Crystal record: Y2RuZn2 (I4/mmm)

Y2RuZn2 was modelled from Sc2RuZn2 (I4/mmm; itself a constructed crystal) by replacing Sc by Y.

Method
The DFT code relaxed the cell in r2SCAN, with the DFT code's soft PAW datasets, plane waves to 500 eV, Gaussian smearing of 0.1 eV. A copy was also relaxed with PBEsol.

Computing times, on virtual CPUs of a shared AMD EPYC server
Method | k-points | One run
r2SCAN | 11×11×11 | 46 s on 1 CPU
PBEsol | 11×11×11 | 29 s on 1 CPU
r2SCAN+D3(BJ) | 11×11×11 | 1.9 min on 1 CPU
HSE06 | 9×9×9 | 57 s on 8 CPUs
PBEsol+DMFT (w2dynamics) | 10×10×10 | not given
One run is the wall time to compute the 5-atom cell from scratch, at fixed geometry with those k-points, plus any analysis of its bands, orbitals and charges, which differs between methods. DMFT's k-points and times are for primitive cells, which can have fewer atoms, and one run covers its bands and all the iterations of its loop.

The plasma energy is the unscreened one, from the bands' slopes on the Fermi surface, which was sampled on a fine grid of its own, and not on the k-mesh. It is not the plasmon's energy, which is shifted by transitions between bands. Among metals that have been measured, Drude fits to optical data mostly come within 10% of such values for simple and noble metals. They are up to about 40% lower for transition metals and their compounds, and lower still for strongly correlated ones. The mean over directions is a root mean square. The product ρλ of resistivity and mean free path follows from the Fermi surface alone, which was sampled on a fine grid of its own, and not on the k-mesh. It assumes one mean free path λ for all electrons, and gives neither ρ nor λ by itself. The smaller it is, the less resistivity a thin film's or wire's surfaces add. As a guide to real films it is rough: among metals that have been measured, fits to resistivity against thickness match it for some, and are larger for most, at times tenfold. The mean over directions is a harmonic one, and can be far from the value in any one direction: here the values in the basal plane and along c differ by a factor of up to 2.3.

Structure
The crystal is tetragonal (I4/mmm). Its primitive cell in fractional coordinates:
a, b, c = 3.398, 3.398, 9.012 Å; α, β, γ = 100.87°, 79.13°, 90°
Y 0.4051 0.5949 0.1898
Y 0.5949 0.4051 0.8102
Zn 0.2167 0.7833 0.5667
Zn 0.7833 0.2167 0.4333
Ru 0 0 0

Properties
Formation energy (eV/atom): r2SCAN gives −0.334, PBEsol gives −0.285
Volume per atom (Å³): r2SCAN gives 20.06, PBEsol gives 19.44
Drude plasma energy (mean over directions), in eV: r2SCAN gives 4.61, PBEsol gives 4.52
Resistivity times mean free path, ρλ (mean over directions), in 10⁻¹⁶ Ω m²: r2SCAN gives 17.0, PBEsol gives 15.8

It has no band gap in r2SCAN. It has none in HSE06 either. Dynamical mean-field theory (PBEsol+DMFT in w2dynamics; U = 4.7 eV and J = 0.62 eV on Ru d) describes the paramagnet at 600 K. Such results depend on U and J. The paramagnet is a Fermi liquid. It has a mass enhancement of 1.0 and no large unscreened d moment.

Stability
At 0 K, PBEsol finds an imaginary vibration in a supercell of 320 atoms, which may only come from too few k-points.